Relaxed structures: amorphous Si78Mg13Al9 oxide

A learned potential made each cell by melting and quenching, and DFT then relaxed it at 0 K.

A cell of the glass, with its volume free (Al4Mg4O64Si27), relaxed in r2SCAN+rVV10:
99
Lattice="11.0111 0 0 0 11.0111 0 0 0 11.0111" pbc="T T T"
Al 6.719 7.302 0.151
Si 0.509 10.686 0.182
O 6.625 9.086 0.383
Si 7.222 2.529 0.536
Si 5.101 9.622 0.58
O 0.369 1.22 0.719
O 5.169 0.164 0.898
O 8.597 3.344 0.863
O 1.559 9.851 1.013
Si 9.791 4.357 1.142
O 0.135 3.643 1.682
O 6.267 6.751 1.731
O 9.127 5.649 1.8
O 4.442 8.71 1.856
Si 0.614 2.099 2.047
O 6.445 2.207 1.967
Si 5.893 0.722 2.252
Mg 2.399 8.794 2.3
O 8.647 8.356 2.443
O 2.184 1.945 2.5
O 7.189 10.772 2.625
Si 5.447 7.64 2.761
Si 9.213 6.863 2.855
O 10.493 1.629 3.139
O 10.787 6.907 3.128
O 4.612 0.638 3.252
Si 7.753 9.407 3.355
Si 3.336 1.61 3.622
O 4.418 6.771 3.643
O 6.376 8.61 3.685
O 4.133 2.95 4.025
O 1.801 8.192 3.963
O 6.546 4.325 4.102
O 8.313 6.347 4.093
O 9.118 3.792 4.169
Si 10.256 2.631 4.396
Si 0.627 7.253 4.488
O 8.763 9.886 4.538
Si 7.98 4.868 4.646
O 0.691 3.244 4.672
O 2.577 0.818 4.796
Si 5.303 3.634 4.901
Si 4.469 6.412 5.235
O 0.911 5.924 5.338
O 10.53 8.073 5.408
O 0.347 10.515 5.365
Si 10.033 9.584 5.523
O 4.476 4.841 5.574
O 9.721 1.772 5.693
O 5.792 7.011 5.847
O 6.021 2.577 5.919
Si 1.818 10.952 5.891
Al 1.03 4.337 5.962
O 3.201 7.08 5.968
O 7.957 5.058 6.244
O 2.814 9.742 6.329
O 2.412 3.856 6.934
O 6.6 9.424 6.916
Si 2.891 8.274 6.972
O 9.417 9.793 7.037
O 7.519 0.662 7.079
Si 9.693 2.515 7.118
O 10.668 3.825 7.094
O 1.596 0.87 7.204
Si 6.823 2.082 7.241
Al 6.052 7.873 7.275
O 8.199 2.929 7.583
Si 7.836 10.172 7.557
Si 7.647 5.496 7.758
O 1.573 7.996 7.821
O 7.39 7.054 7.991
O 4.262 8.115 8.014
O 6.342 4.727 8.349
O 10.356 1.688 8.396
O 5.78 2.202 8.467
Si 2.497 3.916 8.514
Si 0.932 1.233 8.606
O 9.023 5.26 8.675
O 1.467 5.136 8.961
Mg 10.838 3.974 9.077
Al 1.35 6.884 9.133
Mg 10.017 9.231 9.084
O 8.14 9.847 9.086
O 1.574 2.65 9.168
Si 5.553 3.623 9.235
O 3.951 3.961 9.212
O 10.645 7.293 9.465
O 0.982 10.962 9.579
Si 4.102 7.861 9.695
Si 9.475 6.24 9.911
O 5.397 7.014 10.064
O 2.71 7.231 10.134
O 4.197 9.373 10.294
O 6.201 3.528 10.71
O 10.294 5.007 10.701
O 8.317 6.967 10.66
O 7.603 1.195 10.82
O 10.083 9.991 10.929
Mg 8.136 10.418 10.92

A cell of the glass, with its volume free (Al2Mg5O64Si28), relaxed in r2SCAN+rVV10:
99
Lattice="11.0508 0 0 0 11.0508 0 0 0 11.0508" pbc="T T T"
O 5.607 0.775 0.027
O 10.675 6.898 0.108
Si 9.562 8.082 0.157
O 1.698 8.272 0.286
O 2.084 5.716 0.443
O 2.292 10.679 0.379
Si 3.658 6.019 0.475
Si 9.832 3.468 0.551
Si 3.026 9.165 0.578
O 8.21 7.299 0.653
O 4.104 7.568 0.679
Si 1.055 6.913 0.896
Si 7.928 5.745 1.02
O 9.983 9.29 1.132
O 9.245 4.815 1.339
Si 5.781 1.094 1.606
O 4.468 5.172 1.582
O 7.333 1.346 1.781
O 9.916 2.452 1.822
O 4.877 2.342 2.159
O 3.353 9.266 2.161
O 6.991 5.632 2.319
O 0.966 6.788 2.474
O 5.248 10.912 2.492
Al 8.792 1.353 2.628
Si 10.226 9.564 2.705
Si 5.457 5.484 2.833
O 0.682 10.119 2.933
O 9.232 10.825 3.211
Si 4.078 10.122 3.28
O 0.885 3.916 3.449
Mg 9.85 3.858 3.489
O 5.084 6.825 3.624
O 9.738 8.372 3.593
Si 4.763 2.767 3.731
Al 0.778 5.712 3.823
O 5.368 4.264 3.876
O 0.909 1.42 4.105
O 8.455 2.382 4.071
O 2.933 10.901 4.119
O 3.24 2.746 4.248
Si 1.309 10.902 4.206
O 10.137 5.586 4.27
Si 1.627 2.846 4.42
O 7.3 8.154 4.448
O 4.88 9.298 4.403
O 5.811 1.817 4.577
Si 5.736 7.956 4.565
Mg 8.538 9.629 4.744
Mg 8.998 7.012 4.92
O 2.028 5.78 5.064
Si 7.307 2.019 5.188
O 0.682 10.275 5.568
O 7.783 0.612 5.94
O 1.243 3.146 5.977
O 9.609 8.667 6.098
O 7.852 5.729 6.195
O 5.439 7.573 6.155
O 7.213 3.162 6.301
O 1.145 7.812 6.252
Si 0.091 9.009 6.442
O 9.707 3.673 6.458
Si 1.672 6.323 6.532
Si 8.26 4.302 6.801
Si 0.186 3.823 6.985
O 6.941 9.632 7.096
O 0.473 5.399 7.178
Mg 6.136 5.948 7.228
Si 5.705 8.635 7.384
Si 7.697 11.015 7.469
O 2.811 6.299 7.706
O 4.386 9.518 7.697
O 4.832 4.662 7.757
O 0.178 9.296 8.035
O 9.169 10.838 8.055
O 0.234 3.049 8.4
O 7.927 4.448 8.401
O 6.094 7.565 8.52
O 6.943 0.781 8.621
Si 3.575 5.131 8.583
O 2.203 10.697 8.831
O 4.432 0.85 8.874
Si 3.771 10.416 8.899
Si 10.157 9.968 9.002
O 2.468 4.102 9.219
Si 5.783 1.37 9.589
O 6.133 2.94 9.73
Si 1.178 3.244 9.701
Si 7.464 3.847 9.826
O 9.299 8.823 9.79
O 4.203 5.848 9.975
O 10.949 10.937 10.041
Mg 5.122 7.705 10.106
Si 1.481 0.237 10.185
O 4.082 9.44 10.23
O 1.685 1.83 10.259
O 8.705 3.038 10.508
O 7.145 5.122 10.788
O 0.182 3.806 10.885

A cell of the glass, with its volume free (Al4Mg5O65Si27), relaxed in r2SCAN+rVV10:
101
Lattice="10.9624 0 0 0 10.9624 0 0 0 10.9624" pbc="T T T"
O 10.889 6.667 0.045
O 6.182 7.965 0.013
O 1.146 4.164 0.052
Mg 9.079 5.443 0.241
O 2.751 6.699 0.177
O 4.231 0.306 0.506
Si 8.972 10.492 0.725
O 9.16 3.536 0.905
O 9.311 0.975 1.312
Mg 6.631 6.429 1.252
O 4.697 6.848 1.427
O 2.725 2.485 1.509
Si 3.582 0.98 1.812
Si 3.09 6.695 1.774
Si 8.697 2.364 1.865
O 8.371 6.237 1.955
O 8.807 9.488 1.998
O 7.129 2.035 2.109
O 2.717 5.248 2.389
O 2.56 10.854 2.405
O 2.568 8.05 2.488
O 0.299 9.357 2.57
O 0.772 3.445 2.674
O 4.708 1.541 2.762
Si 2.359 3.697 2.763
Si 1.857 9.468 2.928
Si 9.788 9.181 3.244
Si 6.065 2.217 3.294
O 9.274 2.674 3.368
Si 8.921 6.24 3.455
O 5.993 3.826 3.556
Si 10.505 3.651 3.685
O 10.152 5.213 3.673
O 9.497 7.706 3.838
O 3.037 3.247 4.093
O 7.702 5.745 4.415
O 1.923 9.695 4.508
O 9.552 10.227 4.463
O 6.372 1.386 4.668
Si 6.331 4.948 4.687
O 5.164 6.071 4.678
O 0.121 3.197 5.144
O 3.965 8.328 5.123
O 4.112 0.072 5.225
Si 3.179 9.691 5.512
Mg 2.18 2.841 5.699
Si 5.493 0.67 5.837
Si 4.629 7.059 5.854
O 6.353 4.199 6.099
Si 9.41 9.99 6.069
O 8.201 8.935 6.35
Si 10.829 3.939 6.609
O 9.716 5.048 6.629
O 10.75 9.279 6.584
O 6.148 10.384 6.578
O 1.458 4.481 6.693
O 3.599 6.152 6.73
O 1.171 7.108 6.692
O 5.854 7.691 6.7
O 9.192 0.437 6.819
O 5.44 1.881 7
O 2.61 9.696 6.982
O 2.674 1.721 7.085
Si 6.763 8.973 7.074
Si 6.485 3.162 7.302
Si 2.088 5.914 7.284
O 7.962 2.611 7.44
O 10.573 2.664 7.563
Si 0.227 8.09 7.572
Al 2.253 0.21 7.798
Si 9.261 1.684 7.861
Al 9.062 5.696 8.134
O 9.872 7.289 8.195
O 7.322 5.839 8.273
Mg 4.046 2.107 8.464
O 0.732 0.259 8.611
O 5.778 3.788 8.653
O 6.87 9.052 8.669
O 1.942 5.777 8.836
O 3.642 0.16 8.961
O 0.759 8.556 9.026
O 9.281 1.426 9.418
O 9.657 4.749 9.443
Si 6.279 5.271 9.362
O 4.917 6.215 9.588
O 3.154 2.758 9.945
Al 10.346 7.967 9.984
Si 0.587 0.104 10.179
Mg 10.085 3.027 10.209
Si 7.329 8.807 10.182
O 3.963 8.812 10.289
Si 3.462 10.338 10.348
Al 1.329 5.823 10.424
O 8.651 7.936 10.408
Si 4.572 7.368 10.694
O 0.719 1.672 10.809
O 6.96 5.152 10.812
O 10.311 10.107 10.764
O 1.906 10.337 10.816
O 7.611 10.277 10.842
Si 1.944 2.789 10.903

A cell of the glass, with its volume free (Al4Mg4O66Si28), relaxed in r2SCAN+rVV10:
102
Lattice="11.0757 0 0 0 11.0757 0 0 0 11.0757" pbc="T T T"
O 4.317 4.72 0.091
Al 0.198 5.801 0.088
O 5.858 7.372 0.071
Si 10.176 3.093 0.36
Si 7.214 6.57 0.393
Si 5.694 3.975 0.468
Si 4.486 8.146 0.457
Si 3.027 5.495 0.614
O 7.063 10.125 0.683
O 6.797 5.082 0.895
O 0.247 7.427 0.85
O 3.403 7.047 0.96
O 10.463 4.569 1.078
O 10.209 1.783 1.313
O 3.462 0.826 1.433
O 5.401 2.794 1.513
O 8.099 7.289 1.556
O 1.577 9.799 1.579
O 4.839 9.168 1.665
O 2.402 4.783 1.921
Si 6.159 10.054 2.023
Si 2.294 11.056 2.228
Si 4.649 1.564 2.296
Mg 0.836 8.207 2.495
O 5.8 0.437 2.564
O 1.225 1.134 2.76
Si 10.742 1.52 2.845
Si 8.276 8.168 2.902
O 9.786 8.828 2.946
O 7.135 9.293 3.078
Mg 10.194 4.789 3.173
O 0.597 6.157 3.299
O 8.229 4.734 3.435
Si 1.974 5.322 3.409
O 10.28 2.847 3.597
O 3.045 10.521 3.612
O 10.008 0.266 3.674
O 4.03 2.094 3.651
O 5.851 6.282 3.672
O 3.193 6.347 3.8
Si 7.37 5.832 4.211
O 8.226 7.212 4.211
O 0.795 9.419 4.244
Si 10.29 9.833 4.158
O 1.969 4.069 4.406
Mg 8.576 3.068 4.58
Si 4.54 6.012 4.598
Al 3.309 3.064 4.818
Si 2.194 10.081 4.893
O 4.65 4.375 4.962
O 6.817 2.704 5.226
O 9.647 9.311 5.519
O 2.909 8.824 5.604
O 6.968 5.327 5.712
O 9.574 4.144 5.792
O 1.852 0.193 5.884
Si 6.101 3.942 5.851
O 4.403 6.739 6.034
O 3.389 2.406 6.478
Si 3.752 8.046 6.71
O 7.499 9.257 6.884
Si 9.076 8.94 6.974
Al 2.495 0.901 7.335
O 5.453 3.923 7.314
Si 10.041 4.311 7.259
O 4.978 8.926 7.27
O 9.19 7.415 7.602
Si 3.936 3.437 7.718
O 0.251 5.06 7.656
Si 6.414 8.615 7.895
O 9.868 9.927 7.968
O 1.419 2.012 8.088
O 3.069 4.656 8.101
O 6.709 7.017 8.09
O 2.805 7.817 8.051
O 9.92 2.818 8.162
O 8.584 4.867 8.202
O 7.135 2.078 8.286
O 2.882 10.558 8.33
Si 8.193 6.471 8.51
Mg 1.681 5.845 8.584
O 4.297 2.204 8.764
Si 0.159 2.121 9.004
Al 8.26 3.181 9.019
Si 2.764 9.174 9.116
Si 5.841 2.03 9.246
O 6.592 9.334 9.318
Si 9.79 10.532 9.466
O 10.838 0.655 9.552
O 10.908 6.765 9.676
O 8.365 0.116 9.783
O 1.343 8.945 9.826
O 5.821 0.675 10.126
O 6.235 3.361 10.139
O 8.166 6.514 10.144
O 3.927 8.914 10.221
Si 6.944 10.602 10.238
O 0.318 3.048 10.33
Si 0.087 8.182 10.469
O 9.99 9.295 10.501
O 8.799 3.148 10.642
O 1.846 5.491 10.593
